Relaxed surfaces of PrRu2B2 (Fddd)

Miller indices refer to the conventional cell with roughly a = 6.5 Å, b = 9.1 Å, c = 10.1 Å. A slab's termination, or an adsorbate's site, needn't be the most stable one. Unless it was free, the lattice is the bulk crystal's, which may come from another functional.

A (111) slab with N added as an adsorbate (8 B, 1 N, 4 Pr and 8 Ru atoms), relaxed in RPBE with the first 11 atoms held:
21
Lattice="5.6705 0 0 -1.8953 5.72 0 0 0 23.8354" pbc="T T F"
Pr 4.333 1.078 6.69
B 2.882 3.469 7.097
Ru 1.479 1.988 7.163
Ru -1.268 4.35 8.144
B 2.019 0.284 8.154
Ru 1.549 4.481 8.33
B 0.085 2.836 8.546
Ru 0.5 1.026 9.554
B 3.012 5.059 9.715
Pr 3.327 2.123 10.109
Pr 0.463 4.314 11.226
B 0.751 1.395 11.635
Ru 3.29 5.404 11.761
B 3.66 3.598 12.792
Ru 2.186 1.941 13.051
B 3.635 0.41 13.16
Ru -0.671 2.051 13.16
Ru 2.273 4.445 14.161
B 0.753 2.792 14.503
Pr -0.68 5.364 14.758
N 0.964 3.729 15.516

A (111) slab (8 B, 4 Pr and 8 Ru atoms), relaxed in RPBE with the first 11 atoms held:
20
Lattice="5.6705 0 0 -1.8953 5.72 0 0 0 23.8354" pbc="T T F"
Pr 4.333 1.078 6.69
B 2.882 3.469 7.097
Ru 1.479 1.988 7.163
Ru -1.268 4.35 8.144
B 2.019 0.284 8.154
Ru 1.549 4.481 8.33
B 0.085 2.836 8.546
Ru 0.5 1.026 9.554
B 3.012 5.059 9.715
Pr 3.327 2.123 10.109
Pr 0.463 4.314 11.226
B 0.774 1.38 11.617
Ru 3.287 5.416 11.782
B 3.701 3.601 12.784
Ru 2.235 1.956 13.007
B 3.661 0.435 13.183
Ru -0.618 2.089 13.194
B 0.901 2.968 14.243
Ru 2.305 4.449 14.169
Pr -0.548 5.353 14.652
